Relaxed point defects in NiZnSb (F-43m)

Each is one defect in a periodic cell, named by the atoms that it adds and removes. Nearby atoms may have rearranged, and its site needn't be the most stable one. Unless it was free, the lattice is the bulk crystal's, which may come from another functional.

One interstitial Ne atom (NeNi27Sb27Zn27), relaxed in r2SCAN with the lattice free:
82
Lattice="-8.8451 0 8.8451 0 -8.8451 8.8451 17.6901 17.6901 -17.6901" pbc="T T T"
Zn 13.302 16.201 -13.273
Zn 16.19 10.355 -10.274
Sb 10.344 13.248 -10.321
Zn 13.291 13.254 -10.324
Zn 10.391 16.154 -10.274
Ni 8.868 11.78 -8.849
Zn 7.392 10.308 -7.386
Sb 10.344 10.308 -7.381
Zn 13.291 10.305 -7.375
Sb 7.397 13.254 -7.375
Zn 10.342 13.254 -7.375
Zn 7.392 16.201 -7.363
Ni 8.868 8.832 -5.911
Zn 7.345 7.308 -4.475
Sb 10.406 7.294 -4.49
Sb 7.331 10.369 -4.49
Zn 10.391 10.355 -4.475
Sb 4.44 7.356 -4.428
Zn 4.435 10.308 -4.428
Sb 4.446 13.254 -4.424
Zn 7.392 13.265 -4.428
Ni 2.972 5.883 -2.952
Ni 8.868 5.873 -2.952
Ni 5.909 8.832 -2.952
Ne 8.868 8.832 -2.952
Ni 2.972 11.78 -2.952
Zn 1.499 4.42 -1.476
Sb 4.446 4.409 -1.48
Zn 7.392 4.398 -1.476
Sb 1.496 7.359 -1.48
Zn 4.435 7.356 -1.476
Zn 1.495 10.303 -1.48
Sb 4.44 10.308 -1.476
Sb 1.561 1.524 -1.415
Sb 7.331 7.294 -1.415
Ni 2.997 2.96 0.022
Ni 0.023 5.883 -0.003
Ni 5.894 5.858 0.022
Ni 2.972 8.832 -0.003
Sb -1.453 1.463 1.477
Zn 1.499 1.463 1.482
Sb 4.446 1.458 1.47
Zn -1.45 4.409 1.47
Sb 1.495 4.409 1.47
Zn 4.446 4.409 1.47
Sb -1.453 7.356 1.464
Zn 1.499 7.356 1.459
Sb 4.446 7.36 1.47
Ni -2.925 -0.013 2.944
Ni 2.972 -0.014 2.944
Ni 0.023 2.935 2.944
Ni 5.894 2.96 2.919
Ni 2.997 5.858 2.919
Sb -1.449 -1.486 4.421
Zn 1.495 -1.485 4.421
Sb -4.393 1.463 4.417
Zn -1.449 1.458 4.421
Sb 1.496 1.459 4.421
Zn -4.399 4.409 4.42
Sb -1.453 4.403 4.417
Zn 1.499 4.398 4.417
Ni -2.925 -2.962 5.893
Ni -5.863 -0.013 5.893
Ni 0.023 -0.013 5.893
Ni -2.925 2.935 5.893
Sb -1.453 -4.43 7.369
Sb -4.393 -1.489 7.369
Zn -1.449 -1.485 7.365
Zn -4.388 1.463 7.369
Sb -1.449 1.459 7.365
Ni -2.925 -0.014 8.842
Ni -2.937 -5.898 8.853
Ni -5.862 -2.974 8.853
Ni -8.822 -0.013 8.852
Sb -4.399 -4.436 10.316
Sb -7.346 -1.489 10.322
Zn -4.399 -1.487 10.316
Ni -5.862 -5.898 11.778
Ni -8.822 -2.962 11.789
Ni -2.937 -2.974 11.778
Sb -7.346 -4.43 13.262
Ni -8.822 -5.9 14.738
